Relaxed structures from a DFT study of these cases:
- the reaction O-H* + HfCl4 → O-HfCl3* + HCl at a full inhibitor layer of acetylacetone (enol) (bound by Hacac + OH* → C5H7O2* + H2O; 3.3 per nm²), less one molecule per cell, on amorphous HfO2 with 6.7 OH per nm²
- HfCl4 adsorbed on a full inhibitor layer of acetylacetone (enol) (bound by Hacac + OH* → C5H7O2* + H2O; 3.3 per nm²), less one molecule per cell, on amorphous HfO2 with 6.7 OH per nm²
- the reaction [C5H7O2]* + HfCl4 → Cl* + [C5H7O2]HfCl3* at a full inhibitor layer of acetylacetone (enol) (bound by Hacac + OH* → C5H7O2* + H2O; 3.3 per nm²), less one molecule per cell, on amorphous HfO2 with 6.7 OH per nm²
- the reaction O-H* + HfCl4 → O-HfCl3* + HCl at a full inhibitor layer of acetylacetone (enol) (bound by Hacac + OH* → C5H7O2* + H2O; 3.3 per nm²) on amorphous HfO2 with 6.7 OH per nm²
- the reaction [C5H7O2]* + HfCl4 → Cl* + [C5H7O2]HfCl3* at a full inhibitor layer of acetylacetone (enol) (bound by Hacac + OH* → C5H7O2* + H2O; 3.3 per nm²) on amorphous HfO2 with 6.7 OH per nm²
- HfCl4 adsorbed on a full inhibitor layer of acetylacetone (enol) (bound by Hacac + OH* → C5H7O2* + H2O; 3.3 per nm²) on amorphous HfO2 with 6.7 OH per nm²

They can include metastable forms and reference structures, such as a clean host or a free molecule. Learned potentials proposed many of the starting structures, and made any amorphous part.

A slab (C15Cl3H31Hf29O66), relaxed in r2SCAN+rVV10 with the first 49 atoms held:
144
Lattice="11.0452 0 0 -0.3012 10.8186 0 0 0 32.5" pbc="T T F"
H 3.936 6.808 6
O 4.147 7.473 6.655
H 0.503 1.544 7.021
H 2.618 3.776 7.005
O 1.034 0.885 7.479
O 1.971 3.436 7.627
H 6.892 8.544 7.691
O 1.544 9.102 7.869
O 9.528 8.735 8.066
Hf 3.057 7.979 8.209
H 4.377 10.627 8.22
O 2.018 6.307 8.3
O 4.565 9.685 8.312
O 6.901 8.257 8.61
Hf -0.088 9.996 8.559
O 10.165 4.413 8.75
Hf 2.333 1.742 8.914
O 4.261 1.958 8.916
Hf 1.026 4.792 8.981
H 6.879 6.044 8.958
O 9.872 0.572 9.287
O 6.962 5.309 9.578
O 7.571 2.533 9.751
Hf 8.725 8.243 9.782
O 1.72 0.124 9.932
Hf 5.617 9.168 10.042
O 1.548 3.061 10.13
Hf 8.717 4.309 10.109
O 3.958 7.954 10.117
Hf 5.618 2.347 10.356
O 9.403 6.454 10.389
O 10.53 9.066 10.431
O 5.564 0.263 10.567
Hf 8.797 1.012 10.78
O 7.66 9.826 10.836
O 0.983 5.385 10.872
O 5.046 4.194 10.951
O 6.887 7.56 10.973
O 9.74 2.813 11.216
Hf 6.206 5.764 11.69
O 1.466 8.172 11.661
Hf 0.733 10.249 11.7
Hf -0.152 6.857 11.828
Hf 0.517 3.438 11.92
O 7.726 4.499 11.956
O 4.279 2.079 12.061
O 6.846 1.814 12.203
Hf 3.387 7.977 12.179
O 5.192 9.052 12.168
O 9.983 0.181 12.238
O 1.01 1.497 12.358
O 4.186 6.153 12.375
O 10.274 5.044 12.605
O 2.793 10.192 12.595
Hf 5.151 0.317 12.692
Hf 4.058 3.941 12.818
O 9.397 8.118 12.804
Hf 7.361 8.709 12.766
O 2.064 4.095 13.147
O 6.799 6.869 13.439
Hf 7.428 3.188 13.573
O 5.805 4.379 13.595
O 6.676 10.456 13.568
O 0.432 9.905 13.711
O 0.424 6.842 13.903
Hf 10.74 1.071 13.974
O -0.039 3.149 14.185
O 8.83 1.782 14.266
O 3.004 8.103 14.252
O 4.374 0.161 14.643
O 3.841 2.748 14.577
Hf 10.281 5.129 14.592
Hf 10.127 8.604 14.73
Hf 2.213 10.097 14.72
O 8.283 4.736 14.87
O 7.895 8.673 14.927
O 6.476 1.942 15.001
Hf 1.922 3.308 15.043
O 1.521 1.209 15.084
H 5.07 6.22 15.089
Hf 7.847 0.257 15.242
O 3.226 5.213 15.293
Hf 7.509 6.65 15.334
O 9.57 10.506 15.317
Hf 1.904 6.844 15.391
O 9.568 6.827 15.592
O 0.807 4.98 15.848
O 0.965 8.636 15.829
O 5.55 6.245 15.936
Hf 4.788 1.644 16.007
H 6.453 3.758 16.571
O 6.004 10.762 16.607
O 3.111 0.071 16.891
O 3.089 3.035 16.888
O 5.557 3.569 16.871
Hf 4.127 5.053 17.073
H 0.131 10.796 17.136
O 3.022 6.94 17.178
O 7.623 6.679 17.451
Cl 8.574 1.394 17.674
H 2.645 2.861 17.73
H 9.286 4.542 17.693
H 3.286 7.689 17.727
C 2.386 0.271 17.926
H 0.777 9.42 17.985
C 0.721 10.511 18.012
O 5.033 1.354 18.376
C 8.432 6.372 18.369
Hf 6.348 10.696 18.524
H 7.784 4.368 18.582
C 8.727 4.918 18.557
O 2.762 4.694 18.697
O 7.748 9.22 18.668
O 5.223 5.723 18.813
H 0.518 0.027 18.912
C 2.797 1.079 19.014
C 4.063 1.588 19.219
C 9.036 7.322 19.215
Cl 4.601 9.152 19.206
C 8.693 8.659 19.343
H 9.295 4.706 19.46
H 0.492 5.542 19.629
H 2.064 1.261 19.788
C 2.575 5.312 19.804
H 9.777 6.953 19.911
C 4.884 6.094 19.98
H 9.453 10.518 20.065
H 5.06 3.209 20.152
C 4.358 2.417 20.417
C 1.201 5.178 20.377
H 6.589 7.296 20.358
C 9.38 9.482 20.387
H 0.968 4.121 20.537
C 3.566 6.021 20.464
H 10.361 9.076 20.629
Cl 7.151 0.788 20.747
H 3.446 2.837 20.836
C 5.979 6.563 20.882
H 6.622 5.709 21.12
H 4.853 1.8 21.17
H 1.076 5.725 21.309
H 8.766 9.488 21.292
H 3.347 6.449 21.431
H 5.597 6.991 21.806

A slab (C15H32Hf28O66), relaxed in r2SCAN+rVV10 with the first 49 atoms held:
141
Lattice="11.0452 0 0 -0.3012 10.8186 0 0 0 30" pbc="T T F"
H 3.936 6.808 6
O 4.147 7.473 6.655
H 0.503 1.544 7.021
H 2.618 3.776 7.005
O 1.034 0.885 7.479
O 1.971 3.436 7.627
H 6.892 8.544 7.691
O 1.544 9.102 7.87
O 9.528 8.735 8.066
Hf 3.057 7.979 8.209
H 4.377 10.627 8.22
O 2.018 6.307 8.3
O 4.565 9.685 8.312
O 6.901 8.257 8.61
Hf -0.088 9.996 8.559
O 10.165 4.413 8.75
Hf 2.333 1.742 8.914
O 4.261 1.958 8.916
Hf 1.026 4.792 8.981
H 6.879 6.044 8.958
O 9.872 0.572 9.287
O 6.962 5.309 9.578
O 7.571 2.533 9.751
Hf 8.725 8.243 9.782
O 1.72 0.124 9.932
Hf 5.617 9.168 10.042
O 1.548 3.061 10.13
Hf 8.717 4.309 10.109
O 3.958 7.954 10.117
Hf 5.618 2.347 10.356
O 9.403 6.454 10.389
O 10.53 9.066 10.431
O 5.564 0.263 10.567
Hf 8.797 1.012 10.78
O 7.66 9.826 10.836
O 0.983 5.385 10.872
O 5.046 4.194 10.951
O 6.887 7.56 10.973
O 9.74 2.813 11.216
Hf 6.206 5.764 11.69
O 1.466 8.172 11.661
Hf 0.733 10.249 11.7
Hf -0.152 6.857 11.828
Hf 0.517 3.438 11.92
O 7.726 4.499 11.956
O 4.279 2.079 12.061
O 6.846 1.814 12.203
Hf 3.387 7.977 12.179
O 5.192 9.052 12.168
O 9.977 0.18 12.259
O 1.014 1.497 12.361
O 4.185 6.155 12.38
O 10.288 5.044 12.597
O 2.797 10.203 12.608
Hf 5.131 0.314 12.682
Hf 7.366 8.683 12.747
Hf 4.056 3.937 12.821
O 9.416 8.115 12.773
O 2.067 4.099 13.157
O 6.807 6.869 13.479
O 6.666 10.457 13.495
Hf 7.424 3.198 13.587
O 5.798 4.371 13.599
O 0.441 9.923 13.721
O 0.395 6.863 13.906
Hf 10.762 1.083 13.984
O -0.037 3.156 14.185
O 8.847 1.781 14.277
O 3.003 8.111 14.261
O 3.846 2.77 14.614
Hf 10.257 5.14 14.58
O 4.41 0.17 14.666
Hf 10.123 8.621 14.708
Hf 2.232 10.118 14.739
O 8.29 4.769 14.761
O 7.94 8.747 14.819
H 5.048 6.314 15.049
Hf 7.871 0.186 15.124
O 1.531 1.222 15.101
O 6.527 1.929 15.056
Hf 1.923 3.323 15.062
O 3.222 5.253 15.303
Hf 7.503 6.676 15.428
Hf 1.863 6.847 15.367
O 9.599 10.539 15.396
O 9.557 6.863 15.614
O 0.788 4.981 15.84
O 0.964 8.651 15.835
O 5.478 6.356 15.921
Hf 4.831 1.675 16.041
O 6.22 10.811 16.648
H 6.471 3.932 16.782
O 3.167 0.06 16.886
O 3.047 3.104 16.93
O 5.541 3.666 16.867
H 6.067 9.919 16.984
Hf 4.133 5.119 17.064
H 0.514 0.12 17.245
O 7.699 5.333 17.204
O 7.438 7.997 17.215
O 2.775 6.833 17.26
H 2.668 2.926 17.8
H 0.775 9.428 17.872
C 2.499 0.2 17.983
H 2.638 7.417 18.007
C 0.801 10.503 18.059
O 5.077 1.516 18.237
H 9.169 9.799 18.206
C 8.274 5.502 18.32
C 8.164 7.944 18.256
H 9.301 3.66 18.563
O 5.163 6.267 18.629
C 8.637 6.756 18.824
O 3.102 4.587 18.943
C 8.498 9.265 18.887
H 7.601 9.88 18.976
H 0.349 10.742 19.02
C 3.019 0.818 19.124
H 7.642 3.648 19.142
C 8.553 4.251 19.101
C 4.31 1.368 19.218
H 5.515 8.774 19.411
C 4.706 6.836 19.663
H 9.198 6.808 19.747
H 8.985 9.161 19.856
H 2.403 0.812 20.012
C 2.826 5.29 19.968
H 8.913 4.453 20.109
H 0.762 4.879 20.173
C 5.481 8.006 20.188
C 3.532 6.436 20.33
H 6.512 7.697 20.373
C 4.829 1.839 20.548
H 4.956 2.925 20.501
H 5.818 1.408 20.718
C 1.665 4.812 20.786
H 1.806 3.757 21.028
H 5.044 8.424 21.094
H 3.23 6.976 21.216
H 4.169 1.587 21.376
H 1.526 5.387 21.7

A slab (C15H32Hf28O66), relaxed in r2SCAN+rVV10 with the first 49 atoms held:
141
Lattice="11.0452 0 0 -0.3012 10.8186 0 0 0 30" pbc="T T F"
H 3.936 6.808 6
O 4.147 7.473 6.655
H 0.503 1.544 7.021
H 2.618 3.776 7.005
O 1.034 0.885 7.479
O 1.971 3.436 7.627
H 6.892 8.544 7.691
O 1.544 9.102 7.87
O 9.528 8.735 8.066
Hf 3.057 7.979 8.209
H 4.377 10.627 8.22
O 2.018 6.307 8.3
O 4.565 9.685 8.312
O 6.901 8.257 8.61
Hf -0.088 9.996 8.559
O 10.165 4.413 8.75
Hf 2.333 1.742 8.914
O 4.261 1.958 8.916
Hf 1.026 4.792 8.981
H 6.879 6.044 8.958
O 9.872 0.572 9.287
O 6.962 5.309 9.578
O 7.571 2.533 9.751
Hf 8.725 8.243 9.782
O 1.72 0.124 9.932
Hf 5.617 9.168 10.042
O 1.548 3.061 10.13
Hf 8.717 4.309 10.109
O 3.958 7.954 10.117
Hf 5.618 2.347 10.356
O 9.403 6.454 10.389
O 10.53 9.066 10.431
O 5.564 0.263 10.567
Hf 8.797 1.012 10.78
O 7.66 9.826 10.836
O 0.983 5.385 10.872
O 5.046 4.194 10.951
O 6.887 7.56 10.973
O 9.74 2.813 11.216
Hf 6.206 5.764 11.69
O 1.466 8.172 11.661
Hf 0.733 10.249 11.7
Hf -0.152 6.857 11.828
Hf 0.517 3.438 11.92
O 7.726 4.499 11.956
O 4.279 2.079 12.061
O 6.846 1.814 12.203
Hf 3.387 7.977 12.179
O 5.192 9.052 12.168
O 9.978 0.18 12.258
O 1.014 1.497 12.361
O 4.185 6.155 12.38
O 10.288 5.044 12.598
O 2.796 10.203 12.607
Hf 5.132 0.315 12.682
Hf 7.365 8.682 12.748
Hf 4.057 3.937 12.821
O 9.415 8.115 12.774
O 2.067 4.1 13.156
O 6.806 6.868 13.48
O 6.666 10.457 13.494
Hf 7.424 3.198 13.587
O 5.798 4.371 13.599
O 0.44 9.923 13.721
O 0.395 6.864 13.906
Hf 10.761 1.083 13.983
O -0.037 3.157 14.186
O 8.847 1.779 14.274
O 3.004 8.112 14.26
O 3.847 2.77 14.613
Hf 10.259 5.141 14.581
O 4.411 0.169 14.665
Hf 10.122 8.621 14.709
Hf 2.232 10.119 14.739
O 8.291 4.767 14.761
O 7.94 8.746 14.821
Hf 7.871 0.186 15.124
O 1.531 1.222 15.099
O 6.528 1.929 15.057
Hf 1.924 3.323 15.06
H 5.047 6.319 15.059
O 3.222 5.253 15.303
Hf 7.503 6.673 15.43
Hf 1.866 6.849 15.366
O 9.599 10.539 15.396
O 9.557 6.862 15.615
O 0.79 4.983 15.841
O 0.965 8.652 15.836
O 5.481 6.352 15.93
Hf 4.832 1.673 16.041
O 6.219 10.807 16.646
H 6.468 3.934 16.79
O 3.167 0.066 16.886
O 3.049 3.099 16.927
O 5.538 3.665 16.871
H 6.064 9.915 16.979
Hf 4.126 5.114 17.066
H 0.514 0.172 17.233
O 7.705 5.328 17.206
O 7.436 7.991 17.217
O 2.794 6.85 17.25
H 2.661 2.923 17.794
H 0.748 9.466 17.849
C 2.496 0.216 17.98
H 2.661 7.443 17.991
C 0.79 10.539 18.046
O 5.081 1.512 18.236
H 9.161 9.8 18.208
C 8.278 5.499 18.323
C 8.164 7.94 18.256
H 9.311 3.662 18.595
O 5.158 6.224 18.655
C 8.642 6.755 18.824
O 3.046 4.6 18.922
C 8.491 9.263 18.887
H 7.592 9.874 18.977
H 0.337 10.778 19.006
C 3.015 0.833 19.121
H 7.642 3.646 19.142
C 8.55 4.253 19.114
C 4.31 1.374 19.216
H 5.527 8.725 19.465
C 4.7 6.794 19.689
H 9.205 6.808 19.746
C 2.764 5.31 19.94
H 8.978 9.161 19.857
H 2.395 0.838 20.006
H 8.89 4.463 20.127
H 0.677 5.007 20.055
C 5.493 7.945 20.231
C 3.509 6.42 20.335
H 6.524 7.627 20.4
C 4.828 1.854 20.545
H 4.941 2.941 20.495
H 5.821 1.434 20.713
C 1.547 4.887 20.707
H 1.619 3.824 20.945
H 5.067 8.354 21.145
H 3.203 6.965 21.217
H 4.171 1.596 21.374
H 1.401 5.463 21.619

A slab (C15Cl4H32Hf29O66), relaxed in r2SCAN+rVV10 with the first 49 atoms held:
146
Lattice="11.0452 0 0 -0.3012 10.8186 0 0 0 32.5" pbc="T T F"
H 3.936 6.808 6
O 4.147 7.473 6.655
H 0.503 1.544 7.021
H 2.618 3.776 7.005
O 1.034 0.885 7.479
O 1.971 3.436 7.627
H 6.892 8.544 7.691
O 1.544 9.102 7.869
O 9.528 8.735 8.066
Hf 3.057 7.979 8.209
H 4.377 10.627 8.22
O 2.018 6.307 8.3
O 4.565 9.685 8.312
O 6.901 8.257 8.61
Hf -0.088 9.996 8.559
O 10.165 4.413 8.75
Hf 2.333 1.742 8.914
O 4.261 1.958 8.916
Hf 1.026 4.792 8.981
H 6.879 6.044 8.958
O 9.872 0.572 9.287
O 6.962 5.309 9.578
O 7.571 2.533 9.751
Hf 8.725 8.243 9.782
O 1.72 0.124 9.932
Hf 5.617 9.168 10.042
O 1.548 3.061 10.13
Hf 8.717 4.309 10.109
O 3.958 7.954 10.117
Hf 5.618 2.347 10.356
O 9.403 6.454 10.389
O 10.53 9.066 10.431
O 5.564 0.263 10.567
Hf 8.797 1.012 10.78
O 7.66 9.826 10.836
O 0.983 5.385 10.872
O 5.046 4.194 10.951
O 6.887 7.56 10.973
O 9.74 2.813 11.216
Hf 6.206 5.764 11.69
O 1.466 8.172 11.661
Hf 0.733 10.249 11.7
Hf -0.152 6.857 11.828
Hf 0.517 3.438 11.92
O 7.726 4.499 11.956
O 4.279 2.079 12.061
O 6.846 1.814 12.203
Hf 3.387 7.977 12.179
O 5.192 9.052 12.168
O 10.004 0.177 12.232
O 1.022 1.495 12.339
O 4.186 6.143 12.348
O 10.289 5.047 12.589
O 2.811 10.225 12.602
Hf 5.163 0.313 12.678
Hf 4.025 3.957 12.779
O 9.393 8.117 12.79
Hf 7.349 8.666 12.803
O 2.059 4.046 13.137
O 6.777 6.864 13.542
Hf 7.45 3.167 13.58
O 5.78 4.363 13.617
O 6.678 10.447 13.562
O 0.45 9.917 13.711
O 0.43 6.869 13.914
Hf 10.788 1.088 13.956
O 8.833 1.751 14.18
O -0.045 3.147 14.173
O 2.939 8.129 14.202
O 3.869 2.788 14.578
Hf 10.255 5.135 14.572
O 4.443 0.081 14.685
O 8.296 4.722 14.74
Hf 10.122 8.625 14.699
Hf 2.226 10.098 14.722
O 7.93 8.738 14.926
O 1.594 1.241 15.048
O 6.443 1.91 15.009
H 5.745 4.884 14.958
Hf 1.9 3.362 15.081
Hf 7.924 0.235 15.183
O 3.146 5.21 15.157
O 9.616 10.545 15.316
Hf 1.87 6.875 15.446
Hf 7.54 6.61 15.505
O 9.558 6.866 15.547
O 0.77 4.97 15.8
H 4.442 7.686 15.843
Hf 4.681 1.653 15.934
O 5.862 5.269 15.935
O 0.974 8.677 15.856
O 3.854 7.314 16.51
O 3.212 0.096 16.933
O 3.215 3.226 16.922
Hf 4.097 5.253 16.89
H 0.272 10.685 16.867
O 6.32 10.758 16.854
H 6.134 9.819 17.029
H 6.525 3.176 17.061
O 6.675 7.628 17.147
Cl 8.865 2.006 17.303
O 8.373 5.49 17.258
O 5.895 2.592 17.515
O 2.127 6.176 17.59
C 0.969 0.133 17.834
H 2.709 3.086 17.827
C 2.437 0.005 17.973
H 0.776 1.203 18.019
H 10.741 6.858 18.123
H 0.647 8.317 18.252
C 6.494 7.317 18.406
C 8.262 5.605 18.507
H 4.531 8.143 18.526
H 0.137 10.429 18.629
Hf 6.982 1.185 18.667
C 1.698 6.558 18.745
C 0.446 7.36 18.74
H 10.111 4.555 18.799
O 4.214 5.19 18.942
O 5.145 0.438 19.004
C 7.242 6.388 19.095
C 5.443 8.092 19.124
Cl 1.623 3.059 19.279
H 5.813 9.104 19.272
C 2.604 10.664 19.291
C 9.244 4.884 19.371
Cl 8.073 10.242 19.52
H 0.057 7.532 19.741
C 4.175 0.062 19.772
H 8.773 4.001 19.806
C 2.348 6.23 19.928
C 3.52 5.478 19.985
H 1.84 10.486 20.034
H 5.228 7.666 20.103
H 9.555 5.511 20.208
H 7.081 6.301 20.161
Cl 6.96 2.489 20.652
H 1.862 6.487 20.858
C 4.18 10.757 21.224
H 3.751 3.909 21.329
C 4.042 4.963 21.278
H 5.132 5 21.29
H 5.14 10.254 21.362
H 4.596 0.943 21.642
H 3.395 10.232 21.763
H 3.618 5.484 22.134

A slab (C15Cl4H32Hf29O66), relaxed in r2SCAN+rVV10 with the first 49 atoms held:
146
Lattice="11.0452 0 0 -0.3012 10.8186 0 0 0 32.5" pbc="T T F"
H 3.936 6.808 6
O 4.147 7.473 6.655
H 0.503 1.544 7.021
H 2.618 3.776 7.005
O 1.034 0.885 7.479
O 1.971 3.436 7.627
H 6.892 8.544 7.691
O 1.544 9.102 7.869
O 9.528 8.735 8.066
Hf 3.057 7.979 8.209
H 4.377 10.627 8.22
O 2.018 6.307 8.3
O 4.565 9.685 8.312
O 6.901 8.257 8.61
Hf -0.088 9.996 8.559
O 10.165 4.413 8.75
Hf 2.333 1.742 8.914
O 4.261 1.958 8.916
Hf 1.026 4.792 8.981
H 6.879 6.044 8.958
O 9.872 0.572 9.287
O 6.962 5.309 9.578
O 7.571 2.533 9.751
Hf 8.725 8.243 9.782
O 1.72 0.124 9.932
Hf 5.617 9.168 10.042
O 1.548 3.061 10.13
Hf 8.717 4.309 10.109
O 3.958 7.954 10.117
Hf 5.618 2.347 10.356
O 9.403 6.454 10.389
O 10.53 9.066 10.431
O 5.564 0.263 10.567
Hf 8.797 1.012 10.78
O 7.66 9.826 10.836
O 0.983 5.385 10.872
O 5.046 4.194 10.951
O 6.887 7.56 10.973
O 9.74 2.813 11.216
Hf 6.206 5.764 11.69
O 1.466 8.172 11.661
Hf 0.733 10.249 11.7
Hf -0.152 6.857 11.828
Hf 0.517 3.438 11.92
O 7.726 4.499 11.956
O 4.279 2.079 12.061
O 6.846 1.814 12.203
Hf 3.387 7.977 12.179
O 5.192 9.052 12.168
O 10.004 0.176 12.232
O 1.022 1.495 12.338
O 4.185 6.143 12.348
O 10.29 5.048 12.591
O 2.812 10.225 12.605
Hf 5.165 0.314 12.679
Hf 4.024 3.957 12.777
O 9.396 8.116 12.793
Hf 7.352 8.666 12.801
O 2.058 4.044 13.136
O 6.781 6.864 13.538
Hf 7.452 3.17 13.577
O 5.781 4.366 13.609
O 6.678 10.446 13.561
O 0.45 9.918 13.713
O 0.431 6.869 13.918
Hf 10.788 1.088 13.956
O 8.834 1.751 14.176
O -0.047 3.148 14.174
O 2.941 8.127 14.206
O 3.872 2.794 14.585
Hf 10.255 5.137 14.575
O 4.445 0.085 14.689
O 8.296 4.722 14.743
Hf 10.123 8.624 14.704
Hf 2.227 10.097 14.723
H 5.738 4.904 14.932
O 7.933 8.739 14.923
O 1.592 1.243 15.045
O 6.443 1.91 14.995
Hf 1.898 3.363 15.08
Hf 7.921 0.241 15.178
O 3.141 5.21 15.154
O 9.614 10.548 15.32
Hf 7.539 6.613 15.504
Hf 1.875 6.872 15.454
O 9.559 6.866 15.56
O 0.766 4.966 15.805
Hf 4.684 1.66 15.937
O 5.854 5.293 15.909
H 4.448 7.684 15.884
O 0.976 8.679 15.862
O 3.844 7.302 16.531
O 6.629 0.009 16.871
O 3.202 0.107 16.922
O 3.194 3.22 16.929
Hf 4.103 5.229 16.886
H 0.26 10.722 16.875
H 6.535 3.269 16.977
O 6.671 7.645 17.135
H 6.103 9.903 17.068
Cl 8.888 2.046 17.289
O 8.328 5.486 17.267
O 5.902 2.708 17.455
O 2.135 6.141 17.604
C 0.965 0.168 17.84
H 2.717 3.088 17.858
C 2.435 0.032 17.969
H 0.778 1.238 18.029
H 10.801 6.943 18.148
H 0.758 8.365 18.286
C 6.569 7.415 18.417
C 8.33 5.699 18.51
H 4.555 8.067 18.582
H 0.138 10.465 18.638
Hf 6.981 1.327 18.656
H 10.216 4.709 18.747
C 1.755 6.574 18.757
C 0.526 7.41 18.766
O 5.115 0.6 18.946
O 4.301 5.247 18.93
C 7.399 6.568 19.12
C 5.497 8.171 19.124
H 5.757 9.227 19.141
C 9.337 4.967 19.338
C 2.615 10.721 19.283
Cl 1.776 3.067 19.393
C 4.177 0.202 19.744
H 8.905 4.031 19.696
Cl 7.988 10.405 19.66
H 0.149 7.588 19.77
C 2.442 6.285 19.931
C 3.632 5.563 19.982
H 1.863 10.543 20.039
H 9.622 5.542 20.22
H 7.323 6.564 20.199
H 5.38 7.838 20.154
Cl 6.931 2.72 20.572
H 1.985 6.578 20.865
C 4.501 0.158 21.195
C 4.212 5.127 21.278
H 5.293 5.264 21.274
H 4.026 4.052 21.359
H 5.148 10.455 21.351
H 4.65 1.183 21.545
H 3.407 10.511 21.775
H 3.753 5.629 22.127

A slab (C15Cl4H32Hf29O66), relaxed in r2SCAN+rVV10 with the first 49 atoms held:
146
Lattice="11.0452 0 0 -0.3012 10.8186 0 0 0 32.5" pbc="T T F"
H 3.936 6.808 6
O 4.147 7.473 6.655
H 0.503 1.544 7.021
H 2.618 3.776 7.005
O 1.034 0.885 7.479
O 1.971 3.436 7.627
H 6.892 8.544 7.691
O 1.544 9.102 7.869
O 9.528 8.735 8.066
Hf 3.057 7.979 8.209
H 4.377 10.627 8.22
O 2.018 6.307 8.3
O 4.565 9.685 8.312
O 6.901 8.257 8.61
Hf -0.088 9.996 8.559
O 10.165 4.413 8.75
Hf 2.333 1.742 8.914
O 4.261 1.958 8.916
Hf 1.026 4.792 8.981
H 6.879 6.044 8.958
O 9.872 0.572 9.287
O 6.962 5.309 9.578
O 7.571 2.533 9.751
Hf 8.725 8.243 9.782
O 1.72 0.124 9.932
Hf 5.617 9.168 10.042
O 1.548 3.061 10.13
Hf 8.717 4.309 10.109
O 3.958 7.954 10.117
Hf 5.618 2.347 10.356
O 9.403 6.454 10.389
O 10.53 9.066 10.431
O 5.564 0.263 10.567
Hf 8.797 1.012 10.78
O 7.66 9.826 10.836
O 0.983 5.385 10.872
O 5.046 4.194 10.951
O 6.887 7.56 10.973
O 9.74 2.813 11.216
Hf 6.206 5.764 11.69
O 1.466 8.172 11.661
Hf 0.733 10.249 11.7
Hf -0.152 6.857 11.828
Hf 0.517 3.438 11.92
O 7.726 4.499 11.956
O 4.279 2.079 12.061
O 6.846 1.814 12.203
Hf 3.387 7.977 12.179
O 5.192 9.052 12.168
O 9.999 0.189 12.245
O 1.026 1.517 12.359
O 4.184 6.139 12.39
O 10.284 5.037 12.588
O 2.795 10.192 12.597
Hf 5.168 0.307 12.655
Hf 7.367 8.673 12.748
Hf 4.042 3.922 12.82
O 9.404 8.114 12.756
O 2.063 4.161 13.236
O 6.796 6.859 13.486
O 6.689 10.46 13.476
Hf 7.443 3.202 13.587
O 5.775 4.318 13.607
O 0.446 9.917 13.708
O 0.38 6.892 13.896
Hf 10.781 1.085 13.986
O 8.864 1.783 14.243
O -0.033 3.168 14.221
O 2.995 8.069 14.241
O 4.43 0.217 14.583
Hf 10.225 5.172 14.573
O 3.752 2.806 14.74
Hf 10.123 8.62 14.7
Hf 2.237 10.162 14.708
O 8.26 4.772 14.794
O 7.938 8.751 14.807
Hf 7.914 0.162 15.113
O 1.564 1.19 15.067
O 6.58 1.917 15.078
Hf 1.858 3.385 15.147
H 4.921 6.752 15.178
Hf 7.491 6.684 15.448
Hf 1.844 6.885 15.418
O 9.62 10.539 15.372
O 9.533 6.872 15.616
O 0.701 5.077 15.842
O 3.08 5.16 15.77
O 0.922 8.661 15.835
Hf 4.884 1.674 15.978
O 5.456 6.589 15.971
O 6.309 10.709 16.641
O 5.303 3.786 16.654
H 6.256 3.944 16.753
O 3.127 10.775 16.795
O 3.12 7.356 17.009
H 6.276 9.802 16.975
O 7.409 5.381 17.246
O 7.538 8.037 17.219
H 3.537 8.205 17.171
Hf 4.244 5.46 17.315
Cl 2.084 2.651 17.656
H 1.269 9.089 17.95
H 0.789 10.762 17.889
C 2.855 10.513 18.032
O 5.254 1.662 18.096
C 8.176 7.901 18.313
C 7.888 5.486 18.428
H 9.547 9.508 18.396
C 1.482 10.07 18.375
H 4.771 3.236 18.737
H 7.979 3.375 18.74
O 2.447 5.666 18.848
H 0.207 7.044 18.777
H 7.912 9.955 18.837
O 5.056 6.698 18.888
C 8.42 6.673 18.929
C 8.662 9.171 18.949
C 5.128 0.789 19.024
O 4.295 4.031 19.05
C 3.812 10.66 19.038
C 7.761 4.283 19.304
C 2.18 6.792 19.485
H 1.326 10.085 19.451
H 6.719 4.231 19.637
C 0.745 7.069 19.731
H 7.077 0.907 19.836
C 4.555 7.413 19.804
H 8.887 6.658 19.904
Hf 2.476 3.812 20.006
C 3.168 7.606 19.984
H 8.933 9.047 19.997
H 3.588 10.225 19.996
Cl 0.08 3.71 20.086
C 6.044 0.96 20.19
H 8.406 4.34 20.176
H 0.591 8.024 20.225
H 6.175 8.74 20.16
H 0.316 6.266 20.333
H 5.904 1.957 20.615
C 5.518 8.08 20.731
H 2.854 8.37 20.68
H 5.876 0.222 20.97
Cl 2.837 1.767 21.143
H 6.15 7.31 21.177
H 5.019 8.641 21.518
Cl 2.892 5.059 21.97
